Relaxed structures: Si0.46875Ge0.53125/Si0.03125Ge0.96875 on Si(001)

Each layer is strained to the substrate's lattice, and an alloy is one quasirandom cell.

A superlattice of the two layers (Ge74Si22), relaxed in r2SCAN:
96
Lattice="7.682 0 0 0 7.682 0 0 0 34.2562" pbc="T T T"
Ge 3.871 0.002 0.711
Ge 7.649 0.003 0.733
Ge 0.019 3.84 0.731
Ge 3.821 3.84 0.7
Si 1.93 3.843 2.125
Ge 1.927 7.679 2.136
Si 5.752 0.023 2.153
Ge 5.751 3.818 2.157
Si 5.735 1.892 3.547
Ge 1.948 1.952 3.544
Ge 1.948 5.728 3.556
Ge 5.735 5.793 3.558
Si 3.865 1.92 4.944
Ge 7.656 1.92 4.95
Ge 0 5.76 4.992
Si 3.842 5.761 4.982
Si 3.818 0.011 6.308
Si 3.873 3.828 6.308
Si 0.026 0.013 6.364
Si 7.651 3.827 6.364
Si 1.938 0.031 7.706
Ge 5.747 0.026 7.71
Ge 1.936 3.81 7.704
Si 5.745 3.813 7.709
Si 1.951 1.894 9.11
Si 5.732 1.948 9.109
Ge 5.73 5.729 9.109
Ge 1.951 5.792 9.111
Ge 0 1.922 10.477
Si 3.842 1.923 10.481
Si 3.845 5.76 10.53
Ge 7.677 5.761 10.532
Ge 3.878 0.013 11.898
Ge 3.813 3.829 11.906
Ge 7.644 0.016 11.959
Ge 0.027 3.826 11.962
Ge 1.937 0.006 13.336
Si 5.741 0.033 13.368
Si 1.936 3.833 13.353
Ge 5.746 3.809 13.368
Ge 1.953 1.94 14.77
Si 5.731 1.894 14.772
Ge 1.952 5.74 14.759
Ge 5.731 5.792 14.76
Si 3.866 1.918 16.169
Ge 7.656 1.892 16.173
Ge 0 5.789 16.192
Si 3.842 5.762 16.183
Si 0.002 0.004 17.606
Ge 3.84 0.002 17.571
Ge 3.852 3.837 17.569
Ge 7.672 3.835 17.609
Ge 1.901 0.005 19.017
Ge 5.782 0 19.016
Ge 1.931 3.835 19.035
Ge 5.752 3.84 19.052
Ge 1.922 1.915 20.484
Ge 5.761 1.912 20.485
Ge 1.921 5.766 20.475
Ge 5.761 5.769 20.484
Ge 0 1.92 21.934
Ge 3.841 1.916 21.936
Ge 0.002 5.762 21.931
Ge 3.84 5.765 21.933
Ge 0.001 -0.001 23.384
Ge 3.84 -0.001 23.389
Ge 0 3.841 23.382
Ge 3.841 3.841 23.388
Ge 1.919 0 24.836
Ge 5.763 0 24.835
Ge 1.915 3.841 24.841
Ge 5.767 3.842 24.84
Ge 1.915 1.917 26.289
Ge 5.767 1.918 26.289
Ge 1.915 5.765 26.289
Ge 5.767 5.765 26.29
Ge 3.84 1.921 27.73
Ge 3.841 5.762 27.73
Ge 0 1.894 27.755
Ge 0 5.789 27.755
Ge 3.842 0 29.18
Si 7.681 0 29.177
Ge 0.002 3.842 29.178
Ge 3.838 3.842 29.18
Ge 5.791 0 30.605
Ge 1.918 3.844 30.634
Ge 5.763 3.842 30.621
Ge 1.89 7.68 30.599
Ge 1.911 1.909 32.065
Ge 5.77 1.921 32.063
Ge 1.911 5.774 32.075
Ge 5.77 5.762 32.064
Ge 3.841 1.915 33.503
Ge 7.681 1.92 33.528
Ge 3.847 5.769 33.51
Ge 7.675 5.763 33.535
